Relaxed surfaces of Y4C7 (P21/c)

Miller indices refer to the conventional cell with roughly a = 3.7 Å, b = 13.7 Å, c = 6.5 Å, beta = 104.6°. A slab's termination, or an adsorbate's site, needn't be the most stable one. Unless it was free, the lattice is the bulk crystal's, which may come from another functional.

A (111) slab (56 C and 32 Y atoms), relaxed in r2SCAN:
88
Lattice="8.2326 0 0 2.4101 13.9978 0 0 0 25.7679" pbc="T T F"
C 2.242 4.096 7.686
Y 3.857 12.682 7.802
C 9.401 12.072 7.925
C 9.048 10.822 8.023
C 9.82 13.332 8.156
C 2.694 5.158 8.272
Y 7.004 9.628 8.546
C 4.554 9.068 8.551
Y 7.325 13.911 8.626
Y 8.568 5.278 8.848
C 2.526 0.378 8.856
Y 1.961 8.427 8.858
C 6.175 4.447 9.043
Y 5.249 6.724 9.037
C 7.85 7.605 8.984
C 4.21 10.245 9.026
C 2.809 6.251 9.074
C 5.952 3.175 9.244
Y 8.194 1.257 9.364
Y 3.173 2.815 9.487
C 5.671 1.909 9.575
C 3.897 11.329 9.743
C 0.823 3.25 10.42
Y 9.811 11.959 10.423
C 7.089 11.425 10.706
C 7.385 12.724 10.745
C 6.9 10.147 10.931
C 8.863 4.33 11.15
Y 4.821 13.312 11.074
C 2.099 8.543 11.308
Y 7.715 7.772 11.4
Y 4.531 9.39 11.406
C 8.231 0.028 11.504
Y 6.122 4.575 11.545
C 5.319 6.99 11.477
Y 2.92 6.201 11.644
C 8.555 5.466 11.749
C 3.725 3.868 11.87
C 1.784 9.697 11.87
Y 5.809 0.7 12.018
C 3.532 2.589 12.139
C 3.267 1.318 12.392
Y 0.832 2.094 12.576
C 9.794 10.773 12.588
C 6.671 2.656 13.18
Y 7.4 11.334 13.192
C 4.965 12.11 13.376
C 4.701 10.839 13.629
Y 2.424 12.728 13.75
C 6.448 3.731 13.898
C 4.507 9.561 13.898
C 7.91 7.963 14.019
Y 5.313 7.228 14.123
Y 2.111 8.853 14.223
C 2.913 6.438 14.291
C 8.234 13.4 14.264
Y 3.702 4.039 14.362
Y 8.75 5.656 14.368
C 6.134 4.885 14.46
C 7.602 9.099 14.618
Y 3.412 0.116 14.694
C 1.332 3.282 14.837
C 0.848 0.704 15.023
C 1.143 2.004 15.061
Y 6.655 1.469 15.345
C 7.41 10.178 15.348
C 4.336 2.099 16.025
C 2.561 11.52 16.193
Y 5.06 10.614 16.281
Y 8.271 12.171 16.404
C 2.281 10.253 16.524
C 4.023 3.183 16.742
Y 2.983 6.705 16.731
C 5.424 7.178 16.694
C 2.058 8.981 16.725
C 8.615 5.823 16.783
Y 6.271 5.001 16.91
Y 7.897 8.15 16.92
C 5.707 13.051 16.912
Y 3.317 13.516 17.142
Y 1.229 3.8 17.221
C 3.679 4.36 17.217
C 5.539 8.27 17.496
C 6.645 0.096 17.612
C 7.417 2.607 17.745
C 7.065 1.357 17.842
Y 4.375 0.747 17.966
C 5.991 9.332 18.082

A (102) slab (70 C and 40 Y atoms), relaxed in r2SCAN:
110
Lattice="11.0108 0 0 0 13.7101 0 0 0 26.4222" pbc="T T F"
C 8.795 8.349 7.898
C 8.378 9.606 7.867
C 2.873 10.959 7.867
C 3.289 12.216 7.898
C 2.437 9.767 8.241
C 7.943 10.799 8.241
Y 0.094 9.06 8.277
Y 5.6 11.505 8.277
Y 3.859 0.615 8.822
Y 9.365 6.24 8.822
C 0.645 6.94 9.276
C 6.15 13.625 9.276
C 4.307 2.982 9.384
C 9.812 3.873 9.384
Y 2.994 7.748 9.555
Y 8.499 12.817 9.555
Y 6.771 2.146 9.753
C 9.506 2.657 9.809
C 4.001 4.198 9.809
Y 1.266 4.709 9.753
C 5.465 8.236 9.977
C 5.163 9.518 10.047
C 10.669 11.047 10.047
C 10.971 12.329 9.977
Y 7.889 9.04 10.205
Y 2.384 11.525 10.205
C 9.122 1.499 10.356
C 3.616 5.356 10.356
C 10.401 9.816 10.451
C 4.895 10.749 10.451
Y 0.564 0.728 10.92
Y 6.069 6.127 10.92
C 3.037 0.072 11.057
C 8.543 6.783 11.057
Y 10.954 7.641 11.496
Y 5.449 12.924 11.496
C 1.212 2.974 11.661
C 6.717 3.881 11.661
Y 3.659 2.395 11.757
Y 9.165 4.46 11.757
C 2.492 8.308 11.929
C 7.997 12.257 11.929
C 6.412 2.687 12.13
C 0.906 4.168 12.13
C 2.141 9.569 12.156
C 7.647 10.996 12.156
C 6.066 1.445 12.405
C 0.56 5.41 12.405
Y 4.889 9.157 12.449
Y 10.395 11.408 12.449
C 7.348 9.788 12.57
C 1.843 10.777 12.57
Y 8.59 0.732 12.918
Y 3.084 6.123 12.918
C 0 0 13.211
C 5.505 6.855 13.211
Y 7.926 7.587 13.504
Y 2.421 12.978 13.504
C 9.168 2.933 13.852
C 3.663 3.922 13.852
Y 0.616 2.302 13.973
Y 6.121 4.553 13.973
C 10.45 8.3 14.018
C 4.945 12.266 14.018
C 3.364 2.714 14.267
C 8.869 4.141 14.267
C 10.104 9.542 14.292
C 4.599 11.023 14.292
C 3.014 1.453 14.493
C 8.519 5.402 14.493
Y 1.846 9.25 14.665
Y 7.352 11.315 14.665
C 4.294 9.829 14.761
C 9.799 10.736 14.761
Y 5.562 0.786 14.926
Y 0.056 6.069 14.926
C 2.468 6.927 15.365
C 7.973 13.638 15.365
Y 4.941 7.583 15.502
Y 10.447 12.982 15.502
C 6.116 2.961 15.971
C 0.61 3.894 15.971
C 7.394 8.354 16.067
C 1.889 12.211 16.067
Y 8.627 2.185 16.217
Y 3.121 4.67 16.217
C 0.04 1.381 16.445
C 0.342 2.663 16.375
C 5.848 4.192 16.375
C 5.546 5.474 16.445
C 7.01 9.512 16.614
C 1.505 11.053 16.614
Y 9.745 9.001 16.669
Y 4.24 11.564 16.669
Y 2.511 0.893 16.868
Y 8.017 5.962 16.868
C 1.199 9.837 17.038
C 6.704 10.728 17.038
C 4.861 0.085 17.147
C 10.366 6.77 17.147
Y 1.646 7.47 17.6
Y 7.152 13.095 17.6
Y 5.411 2.205 18.145
Y 10.917 4.65 18.145
C 3.068 2.912 18.182
C 8.574 3.944 18.182
C 7.721 1.494 18.524
C 2.216 5.361 18.524
C 8.138 2.751 18.555
C 2.633 4.104 18.555

A (131) slab (70 C and 40 Y atoms), relaxed in r2SCAN:
110
Lattice="8.2326 0 0 -1.0024 16.1156 0 0 0 29.5212" pbc="T T F"
C 6.937 8.449 7.578
Y 4.543 4.728 8.627
C 7.397 9.159 8.555
C 2.543 6.702 9.014
C 2.319 5.408 9.128
C 2.594 8.017 9.159
Y 5.05 8.816 9.184
Y -0.023 6.998 9.262
C 5.712 6.382 9.874
C -0.547 9.477 9.858
Y 1.874 10.136 9.969
C 4.601 3.18 10.222
C 4.424 10.927 10.169
Y 6.763 11.722 10.312
C 1.128 12.497 10.259
C 5.746 14.163 10.335
Y 3.62 13.014 10.486
C 6.002 15.395 10.685
Y 0.371 16.051 10.744
Y 2.326 3.571 10.848
C 5.495 7.117 10.966
C 0.797 13.438 11.116
C 7.367 0.407 11.322
C 0.159 5.29 11.542
Y 4.902 1.22 11.606
C 0.339 6.613 11.628
Y 2.737 7.218 11.576
C -0.039 4.013 11.697
Y 5.701 4.62 11.704
C 5.188 7.9 11.983
C 0.515 14.209 12.168
C 2.39 1.376 12.253
Y -0.496 8.764 12.265
C 1.94 9.558 12.353
C 3.241 4.935 12.544
Y 4.323 10.277 12.512
C 6.888 11.082 12.672
C 3.499 12.671 12.884
Y 1.14 11.782 12.973
Y 6.371 14.595 13.046
Y -0.047 1.949 13.056
C 3.676 13.963 13.11
C 5.655 2.443 13.538
C 3.023 5.707 13.591
C 6.576 11.972 13.608
C 3.951 15.159 13.609
C 5.938 3.662 13.983
Y 0.304 5.775 14.011
Y 1.42 15.637 14.039
Y 3.25 3.078 14.135
C 6.133 4.939 14.214
C 2.742 6.591 14.521
Y 5.355 7.253 14.649
C 6.353 12.726 14.653
C 0 0 14.761
C -0.501 8.058 14.761
C 0.877 3.389 14.868
Y 1.875 8.863 14.872
C 4.488 9.525 15
C 1.097 11.176 15.307
Y 3.98 13.037 15.386
Y 5.81 0.479 15.482
Y 6.926 10.34 15.511
C 1.292 12.454 15.538
C 3.279 0.956 15.913
C 0.654 4.144 15.913
C 4.208 10.409 15.93
C 1.575 13.673 15.983
C 3.554 2.152 16.411
Y 0.859 1.521 16.475
Y 6.091 4.333 16.548
Y 7.277 14.167 16.465
C 3.732 3.445 16.638
C 0.342 5.034 16.849
Y 2.907 5.839 17.009
C 3.989 11.181 16.977
C 5.29 6.558 17.168
Y 7.726 7.352 17.256
C 4.841 14.74 17.268
C 6.715 1.906 17.354
C 2.042 8.215 17.538
Y 1.529 11.495 17.817
C 7.27 12.102 17.825
Y 4.493 8.898 17.945
C 6.891 9.503 17.894
Y 2.328 14.896 17.915
C 7.072 10.826 17.979
C -0.137 15.709 18.199
C 6.433 2.677 18.405
C 1.735 8.999 18.555
Y 4.905 12.544 18.673
Y 6.859 0.065 18.777
C 1.228 0.72 18.837
Y 3.61 3.102 19.036
C 1.484 1.952 19.186
Y 0.467 4.394 19.209
C 6.102 3.619 19.263
C 2.63 12.935 19.299
C 2.806 5.188 19.352
Y 5.356 5.98 19.552
C 1.518 9.734 19.647
C 7.777 6.639 19.663
Y 2.18 7.299 20.337
Y 7.253 9.118 20.26
C 4.636 8.098 20.363
C 4.911 10.708 20.393
C 4.687 9.414 20.507
Y 2.687 11.388 20.894
C -0.167 6.957 20.966
C 0.293 7.667 21.943

A (031) slab (42 C and 24 Y atoms), relaxed in r2SCAN:
66
Lattice="3.7122 0 0 -1.1857 23.2559 0 0 0 25.8405" pbc="T T F"
C 1.81 6.093 7.587
Y 2.625 0.737 7.751
Y 0.645 3.856 8.04
Y -0.1 7.668 8.147
C -0.158 16.99 8.309
C 2.141 9.651 8.503
C 2.332 5.497 8.636
C 1.467 21.948 8.679
C 0.768 1.677 8.95
Y 0.31 11.594 9.071
C 2.644 16.846 9.21
C 1.626 8.879 9.428
C 2.177 13.098 9.535
C 1.738 20.922 9.458
C 2.756 4.702 9.629
Y 0.445 14.937 9.76
C 1.068 7.962 10.239
Y -0.328 22.48 10.3
Y 0.412 18.476 10.354
C 2.14 16.663 10.453
C 2.217 20.206 10.466
Y 2.726 2.421 10.779
Y 0.991 5.751 11.36
C 0.331 10.993 11.45
C 2.633 0.225 11.697
Y 2.841 8.755 11.736
Y 2.1 12.69 11.809
C 0.876 3.467 12.285
C 0.392 14.547 12.301
C 0.809 10.438 12.535
C 0.94 22.588 12.537
Y 2.276 16.472 12.769
C 2.896 6.57 12.92
C 0.447 18.198 12.92
Y 2.33 19.924 13.071
C 1.271 2.702 13.306
C -0.046 13.809 13.303
C 0.502 21.849 13.54
C 1.203 9.674 13.556
Y -0.021 0.45 14.031
Y 2.95 4.385 14.105
C -0.554 12.915 14.143
C 1.749 2.148 14.391
Y 1.089 7.389 14.48
Y 3.066 10.72 15.061
C 2.389 16.19 15.375
C 2.466 19.733 15.387
Y 1.222 13.916 15.541
Y 0.482 17.92 15.486
C 1.012 5.178 15.601
Y 0.449 21.459 16.081
C 3.036 8.438 16.212
C 3.614 0.042 16.305
C 0.453 4.261 16.413
C 2.868 15.474 16.382
C 1.962 19.55 16.63
Y 1.77 1.546 16.769
C 1.311 11.463 16.89
C -0.253 7.643 17.204
C -0.574 14.449 17.161
C -0.061 3.489 17.338
C 1.052 19.406 17.531
Y 2.18 5.472 17.694
Y 1.434 9.284 17.8
Y -0.545 12.403 18.09
C 0.269 7.048 18.253

A (14-2) slab (70 C and 40 Y atoms), relaxed in r2SCAN:
110
Lattice="8.5295 0 0 -1.5532 17.5155 0 0 0 29.8598" pbc="T T F"
C 2.22 10.906 7.941
Y 4.483 11.603 8.693
C 2.169 11.943 8.707
C 6.797 12.04 9.187
Y 2.058 8.98 9.452
C 2.597 12.939 9.55
C 6.348 13.206 9.624
C 4.39 9.508 9.899
Y 0.261 13.584 9.884
C 6.13 14.409 10.152
Y 3.51 14.959 10.488
Y 7.018 10.11 10.731
C 0.842 15.736 10.849
C 4.603 10.304 10.93
C 2.112 7.167 10.95
Y 7.018 16.5 10.984
C 0.892 10.306 11.091
C 4.317 17.139 11.15
Y 3.238 0.356 11.456
C 0.949 1.281 11.609
Y 4.297 7.5 11.617
C 0.425 11.414 11.641
C 5.676 0.842 11.657
C 5.09 11.136 11.835
C 6.752 7.893 12.001
Y 2.803 11.94 11.997
Y 2.11 5.085 12.167
C 0.078 12.573 12.188
C 5.247 1.93 12.262
C 1.417 2.136 12.5
Y 5.993 13.314 12.552
Y 1.061 8.304 12.658
C 3.519 14.088 12.777
Y 7.496 2.264 12.964
C 7.12 8.664 13.009
C 4.255 5.486 13.068
Y 1.001 14.878 13.059
C 6.918 15.518 13.297
C 1.651 2.945 13.547
C 3.357 8.729 13.483
Y 6.622 5.857 13.608
Y 4.187 16.347 13.573
C 6.631 16.7 13.803
C 1.929 17.134 13.782
C 7.626 9.476 13.931
C 2.858 9.853 13.94
C 0.881 6.175 14.049
Y 4.332 3.265 14.186
Y 5.309 10.229 14.155
C 7.691 0.294 14.321
C 2.596 11.067 14.414
Y -0.024 11.622 14.699
C 3.952 0.387 14.759
Y 1.521 0.703 14.889
C 6.785 3.67 14.93
C 6.009 12.427 14.93
Y 3.52 6.637 14.971
C 1.089 6.952 15.101
Y 3.512 13.233 15.16
C 0.892 13.788 15.446
C 5.88 7.045 15.539
Y 0.709 4.074 15.673
Y 6.709 14.626 15.705
C 4.16 1.165 15.811
C 0.63 15.002 15.92
C 4.391 15.379 15.929
C 1.559 7.721 16.078
C 5.387 8.154 16.057
Y 6.949 1.482 16.252
C 3.39 4.394 16.313
Y -0.698 8.508 16.287
C 0.131 16.126 16.377
C 5.1 9.337 16.563
C 0.786 1.854 16.792
Y 2.488 9.977 16.801
Y 6.075 5.076 16.895
C 4.897 16.191 16.85
C -0.031 10.767 17.082
Y 2.428 16.551 17.201
Y 6.025 11.541 17.307
C 3.624 5.203 17.359
C -0.205 5.409 17.598
Y 2.932 2.254 17.693
C 3.411 12.282 17.672
Y 0.685 12.915 17.863
C 5.266 16.962 17.858
C 6.927 13.719 18.024
C 7.895 6.497 18.203
C 3.063 13.44 18.218
Y -0.809 17.355 18.243
C 4.093 6.059 18.251
Y 1.803 6.984 18.404
C 7.701 7.716 18.71
C 2.596 14.549 18.769
C 2.93 0.172 18.91
Y 5 8.355 18.876
C -1.115 14.551 18.93
C 2.646 9.119 19.011
Y 5 14.745 19.129
Y -0.022 9.895 19.372
C 5.887 10.446 19.708
Y 3.227 11.271 19.976
C -0.902 15.347 19.961
C 5.669 11.649 20.235
C 0.892 11.916 20.309
Y 1.43 15.875 20.408
C 5.221 12.815 20.673
C 1.32 12.911 21.153
Y -0.995 13.251 21.167
C 1.268 13.949 21.919

A (011) slab (28 C and 16 Y atoms), relaxed in r2SCAN:
44
Lattice="3.7122 0 0 -1.6326 15.0723 0 0 0 26.0607" pbc="T T F"
C -0.681 8.52 8.187
C 2.635 2.546 8.309
C -0.021 9.645 8.331
C 2.604 7.285 8.372
Y 0.018 14.061 8.473
C 2.983 1.341 8.593
Y 2.613 4.977 8.601
C 3.498 0.207 9.146
Y 1.782 10.903 9.142
Y 0.707 7.569 10
Y 0.855 2.476 10.122
C 0.761 4.903 10.169
C 0.062 12.575 10.201
C 1.829 9.578 11.094
Y 1.898 13.859 11.356
C 2.369 8.532 11.692
C 2.671 2.38 11.795
Y 2.757 4.936 12.016
C 2.143 1.227 12.149
Y -0.065 10.869 12.1
C 2.839 7.405 12.183
C 1.744 0.113 12.756
C 1.968 12.358 13.305
C 0.873 5.066 13.878
C 1.569 11.244 13.912
Y 0.065 1.602 13.961
Y 0.955 7.535 14.044
C 1.041 10.091 14.265
C 1.343 3.939 14.369
Y 0.181 13.684 14.705
C 1.883 2.893 14.967
C -0.761 7.568 15.892
Y -0.855 9.995 15.939
C 2.017 14.968 15.859
Y 3.005 4.902 16.06
Y 1.93 1.568 16.919
C 0.215 12.264 16.915
Y 1.099 7.494 17.46
C 0.729 11.13 17.467
Y 2.061 13.482 17.588
C 0.021 2.826 17.73
C 1.109 5.186 17.688
C 1.077 9.924 17.752
C 0.681 3.951 17.874

A (141) slab (70 C and 40 Y atoms), relaxed in r2SCAN with the first 57 atoms held:
110
Lattice="8.2326 0 0 1.4077 17.7628 0 0 0 29.4394" pbc="T T F"
C 3.176 15.577 11.916
C 5.66 6.971 12.009
C 7.585 10.134 12.027
Y 2.419 3.984 12.167
C 7.377 1.015 12.315
Y 1.918 10.796 12.292
C 4.319 11.574 12.54
C 8.086 4.37 12.766
Y 6.72 12.352 12.789
Y 4.811 1.402 12.914
C 1.053 13.014 13.054
C 2.978 16.177 13.072
C 5.462 7.571 13.165
Y 5.624 4.932 13.341
C 8.373 5.539 13.32
Y 3.515 13.687 13.495
C 2.41 1.795 13.63
C 5.89 14.564 13.573
C 8.571 6.789 13.688
Y 2.713 7.666 13.765
C 6.087 15.814 13.94
Y 8.836 16.421 13.919
C 8.998 13.782 14.095
C 3.249 5.176 14.188
C 5.175 8.339 14.206
Y 8.242 2.188 14.346
Y 7.74 9.001 14.471
C 6.375 16.983 14.495
C 1.909 9.779 14.72
C 5.676 2.575 14.945
Y 4.31 10.557 14.969
Y 3.809 17.37 15.093
C 6.876 11.219 15.233
C 3.052 5.776 15.344
C 8.801 14.382 15.252
Y 3.214 3.137 15.521
C 5.963 3.744 15.499
Y 1.105 11.892 15.675
C 0 0 15.809
C 3.479 12.769 15.752
C 6.161 4.994 15.867
Y 8.535 5.871 15.944
C 3.677 14.019 16.119
Y 6.426 14.626 16.098
C 6.588 11.987 16.274
C 0.839 3.381 16.367
C 2.765 6.544 16.385
Y 5.831 0.393 16.525
Y 5.33 7.206 16.65
C 3.964 15.188 16.674
C 7.731 7.984 16.899
C 3.266 0.78 17.124
Y 1.9 8.762 17.148
Y 1.399 15.574 17.273
C 4.466 9.424 17.413
C 6.391 12.587 17.431
C 0.642 3.981 17.524
C 1.054 11.003 7.664
Y 6.947 7.323 8.221
C 4.71 7.919 8.745
C 1.533 11.63 8.686
C 4.938 9.215 8.846
Y 2.379 9.409 9.139
C 4.981 10.494 9.181
Y 7.434 11.257 9.34
C 6.956 5.49 9.53
C 8.043 8.787 9.781
C 1.841 11.843 10.006
Y 4.696 5.846 10.16
Y 4.265 12.486 10.268
C 6.807 13.292 10.558
Y 6.972 3.374 10.765
Y 9.15 13.988 10.793
C 3.486 14.792 10.907
C 2.353 6.122 11.021
C 7.866 9.401 10.96
Y 8.102 6.707 11.18
C 2.56 7.407 11.151
Y 5.991 15.289 11.228
C 8.171 16.432 11.26
C 2.739 8.7 11.432
Y 5.147 9.377 11.476
C 4.819 3.55 11.598
C 8.437 17.638 11.666
Y 1.445 0.438 11.876
Y 1.021 1.357 17.58
C 3.618 1.918 17.742
C 7.447 15.918 17.777
Y 6.888 10.178 17.985
C 1.126 10.889 17.973
C 3.897 3.134 18.148
Y 3.804 12.5 18.123
Y 6.053 4.272 18.24
C 1.262 12.157 18.317
C 8.567 4.757 18.536
C 4.093 10.045 18.532
C 1.535 13.431 18.531
Y 2.905 5.576 18.681
C 5.252 6.263 18.878
Y 7.765 7.09 19.196
Y 7.501 13.718 19.213
C 1.941 7.69 19.347
C 3.764 10.603 19.673
Y 4.624 8.295 20.199
C 7.092 9.09 20.235
Y 1.416 10.03 20.36
C 7.125 10.411 20.504
C 7.369 11.683 20.453
C 2.251 7.75 20.68
C 2.728 8.242 21.773

A (140) slab (70 C and 40 Y atoms), relaxed in r2SCAN:
110
Lattice="6.471 0 0 -2.7246 19.8599 0 0 0 29.4207" pbc="T T F"
Y 1.699 16.43 8.086
C 0.842 12.03 8.168
C 0.693 13.318 8.286
C 3.94 16.586 8.697
C 0.384 14.537 8.776
C 1.506 0.757 9.046
Y 1.661 9.876 9.07
Y -1.511 12.646 9.31
C 3.759 15.523 9.448
Y 3.576 19.01 9.565
C 1.328 17.679 9.872
C 2.706 7.804 10.02
C 1.629 1.322 10.194
Y -0.537 16.199 10.317
C 3.809 14.56 10.392
C -0.176 9.516 10.545
C 2.985 11.262 10.479
Y 0.795 3.658 10.562
C 5.125 1.087 10.664
Y 1.581 13.397 10.66
C -0.317 10.786 10.81
Y 3.746 5.719 10.871
C 5.033 2.307 11.085
Y 0.454 19.508 11.065
C -0.418 12.037 11.257
Y 0.854 7.416 11.392
Y 3.914 9.153 11.431
C 1.821 1.831 11.452
C -1.778 18.067 11.542
C 5.157 3.52 11.703
C 2.946 11.654 11.751
Y 2.519 16.59 11.814
C 1.84 5.148 12.126
C 0.537 15.149 12.307
C 5.003 6.86 12.551
Y -1.497 13.667 12.665
C -1.868 18.632 12.742
Y -0.071 1.214 12.947
C 2.759 12.209 12.939
C 1.967 8.638 13.091
Y 2.976 2.964 13.2
C 5.16 7.999 13.23
Y 0.571 10.808 13.171
C 1.418 18.43 13.158
Y -0.181 4.701 13.662
C 5.144 9.211 13.733
Y -0.469 16.842 13.706
C 1.359 19.646 13.668
C 3.779 15.436 13.897
C -1.811 19.055 13.979
Y 2.915 6.592 14.061
C 1.971 9.068 14.334
Y 1.594 14.015 14.324
C 4.228 0.917 14.354
C 0.937 2.599 14.71
C -0.426 12.529 14.71
C 4.117 4.281 15.066
Y 4.026 11.043 15.096
C 3.648 15.99 15.086
C 0.96 6.003 15.442
Y 2.705 18.465 15.36
C 1.841 9.622 15.524
Y -0.383 8.216 15.714
C 0.476 15.846 15.688
Y 2.054 0.497 15.758
C 4.261 5.412 15.753
Y 5.368 2.233 16.221
Y -1.422 14.25 16.25
C 0.46 17.058 16.19
C 4.202 6.628 16.263
C 3.653 16.419 16.329
Y 1.945 3.983 16.474
C 2.861 12.848 16.482
C 1.017 6.425 16.679
Y 0.646 11.391 16.756
C 0.616 18.198 16.87
C 5.083 9.909 17.113
C 0.033 0.05 17.295
Y 3.101 8.468 17.607
C 3.187 1.677 17.717
C 2.673 13.404 17.669
C 0.926 6.99 17.879
C 0.053 3.367 17.969
Y 1.705 15.905 17.989
Y -1.705 17.642 18.029
C -0.433 13.021 18.164
C 3.311 2.891 18.336
Y 5.166 5.55 18.356
Y 1.874 19.338 18.55
C -0.534 14.272 18.611
C 3.219 4.111 18.757
Y 4.039 11.66 18.76
Y 1.078 1.54 18.858
C 2.634 13.795 18.942
C -0.675 15.542 18.876
C 1.811 10.498 19.029
Y -0.315 8.858 19.103
C 0.245 3.876 19.226
C 2.914 17.254 19.4
C 4.291 7.378 19.548
Y 2.043 6.047 19.855
C 1.86 9.534 19.973
Y 0.66 12.412 20.11
C 0.367 4.441 20.375
Y 3.958 15.182 20.351
C -1.236 10.521 20.645
C 1.679 8.472 20.724
C -1.545 11.739 21.135
Y 3.92 8.627 21.335
C -1.693 13.027 21.252

A (141) slab (70 C and 40 Y atoms), relaxed in r2SCAN with the first 57 atoms held:
110
Lattice="8.2326 0 0 1.4077 17.7628 0 0 0 29.4394" pbc="T T F"
C 3.176 15.577 11.916
C 5.66 6.971 12.009
C 7.585 10.134 12.027
Y 2.419 3.984 12.167
C 7.377 1.015 12.315
Y 1.918 10.796 12.292
C 4.319 11.574 12.54
C 8.086 4.37 12.766
Y 6.72 12.352 12.789
Y 4.811 1.402 12.914
C 1.053 13.014 13.054
C 2.978 16.177 13.072
C 5.462 7.571 13.165
Y 5.624 4.932 13.341
C 8.373 5.539 13.32
Y 3.515 13.687 13.495
C 2.41 1.795 13.63
C 5.89 14.564 13.573
C 8.571 6.789 13.688
Y 2.713 7.666 13.765
C 6.087 15.814 13.94
Y 8.836 16.421 13.919
C 8.998 13.782 14.095
C 3.249 5.176 14.188
C 5.175 8.339 14.206
Y 8.242 2.188 14.346
Y 7.74 9.001 14.471
C 6.375 16.983 14.495
C 1.909 9.779 14.72
C 5.676 2.575 14.945
Y 4.31 10.557 14.969
Y 3.809 17.37 15.093
C 6.876 11.219 15.233
C 3.052 5.776 15.344
C 8.801 14.382 15.252
Y 3.214 3.137 15.521
C 5.963 3.744 15.499
Y 1.105 11.892 15.675
C 0 0 15.809
C 3.479 12.769 15.752
C 6.161 4.994 15.867
Y 8.535 5.871 15.944
C 3.677 14.019 16.119
Y 6.426 14.626 16.098
C 6.588 11.987 16.274
C 0.839 3.381 16.367
C 2.765 6.544 16.385
Y 5.831 0.393 16.525
Y 5.33 7.206 16.65
C 3.964 15.188 16.674
C 7.731 7.984 16.899
C 3.266 0.78 17.124
Y 1.9 8.762 17.148
Y 1.399 15.574 17.273
C 4.466 9.424 17.413
C 6.391 12.587 17.431
C 0.642 3.981 17.524
C 1.103 11.224 7.691
C 1.588 11.758 8.759
C 4.614 7.987 8.888
C 4.951 9.235 8.894
Y 2.415 9.455 9.102
C 5.038 10.534 9.21
Y 7.482 11.19 9.349
C 6.945 5.075 9.826
C 8.357 8.869 9.851
Y 4.778 5.912 10.042
C 1.888 11.874 10.092
Y 4.296 12.479 10.24
C 6.81 13.321 10.576
Y 9.149 13.964 10.753
Y 6.97 3.143 10.893
C 3.484 14.815 10.897
Y 8.116 6.659 11.039
C 7.995 9.404 10.989
C 2.414 6.114 11.062
C 2.606 7.406 11.188
Y 5.995 15.289 11.199
C 8.173 16.431 11.265
C 2.787 8.689 11.473
Y 5.184 9.386 11.463
C 4.779 3.447 11.69
C 8.44 17.633 11.67
Y 1.454 0.418 11.881
Y 0.949 1.375 17.585
C 3.618 1.924 17.779
C 7.128 16.039 17.872
Y 6.875 10.159 17.988
C 1.109 10.895 17.99
C 3.861 3.124 18.186
Y 6.063 4.267 18.237
Y 3.791 12.556 18.19
C 1.234 12.168 18.295
Y 4.984 16.491 18.437
C 8.565 4.747 18.542
C 4.089 10.063 18.518
C 1.462 13.463 18.464
Y 2.9 5.603 18.681
C 5.251 6.248 18.885
Y 7.763 7.079 19.187
Y 7.453 13.592 19.271
C 1.939 7.694 19.359
C 3.751 10.622 19.66
Y 4.617 8.301 20.19
C 7.07 9.055 20.244
Y 1.421 10.027 20.373
C 7.123 10.363 20.534
C 7.4 11.628 20.506
C 2.254 7.755 20.692
C 2.732 8.254 21.78

A (041) slab (56 C and 32 Y atoms), relaxed in r2SCAN with the first 40 atoms held:
88
Lattice="3.7122 0 0 0.8938 28.5534 0 0 0 28.9517" pbc="T T F"
C 0.801 24.845 11.946
Y 2.683 26.759 12.22
C 0 0 12.337
Y 1.324 9.574 12.314
Y 3.186 12.596 12.282
Y 1.42 15.958 12.392
Y 3.282 18.979 12.36
Y 1.923 1.794 12.454
C 3.805 3.709 12.728
C 1.191 20.803 12.84
Y 2.14 5.686 12.898
C 3.932 7.335 12.973
C 4.087 24.255 13.054
C 3.116 10.526 13.663
C 1.356 13.858 13.747
C 3.343 17.023 13.84
C 1.617 20.188 13.934
C 3.57 23.52 14.018
C 2.599 9.791 14.627
C 2.754 26.711 14.708
C 1.782 13.243 14.841
Y 4.545 28.36 14.783
C 1.987 1.784 14.953
Y 0.156 3.699 15.227
C 2.08 5.493 15.344
Y 3.404 15.067 15.321
Y 1.554 18.088 15.289
Y 3.499 21.45 15.399
Y 1.649 24.472 15.367
Y 0.291 7.287 15.461
C 2.172 9.201 15.735
C 3.271 26.295 15.846
Y 0.508 11.178 15.905
C 2.299 12.827 15.98
C 1.56 1.194 16.06
C 1.483 16.019 16.67
C 3.436 19.351 16.754
C 1.71 22.516 16.847
C 3.697 25.68 16.94
C 1.043 0.459 17.024
C 4.102 26.821 7.798
C 0.987 3.101 7.953
C 2.257 15.773 8.651
C 3.166 26.817 8.682
C 1.343 2.219 8.834
Y 4.048 17.431 8.939
C 2.544 19.424 8.994
Y 0.707 21.449 9.248
Y 2.922 3.958 9.275
Y 1.102 13.616 9.366
Y 0.881 24.894 9.42
C 2.588 23.025 9.469
Y 3.098 10.499 9.554
Y 0.024 0.035 9.77
C 2.787 15.325 9.766
C 1.92 1.666 9.92
C 2.599 26.741 9.904
C 2.056 18.798 10.039
C 1.092 4.907 10.609
C 1.24 11.604 10.655
C 3.151 8.66 10.858
C 3.215 14.665 10.853
C 1.508 17.999 10.972
C 0.544 4.239 11.584
C 0.702 21.201 11.69
C 3.444 7.831 11.841
Y 2.492 22.901 11.783
C 0.945 15.243 17.631
C 0.413 7.322 17.796
C 3.925 18.756 17.847
C 0.322 3.774 17.872
Y 2.125 5.468 17.891
Y 3.611 23.517 18.079
Y 2.116 9.166 18.245
C 0.427 11.049 18.224
Y 1.903 20.473 18.344
Y 1.871 27.096 18.268
Y 2.775 1.614 18.362
Y 2.297 12.609 18.442
C 4.168 14.644 18.688
Y 2.685 16.654 18.669
C 0.748 3.208 19.001
C 3.535 7.236 19.003
C 0.769 18.32 18.958
C 3.731 28.029 19.752
C 0.975 2.307 19.928
C 2.578 7.189 19.867
Y 0.979 0.309 20.977
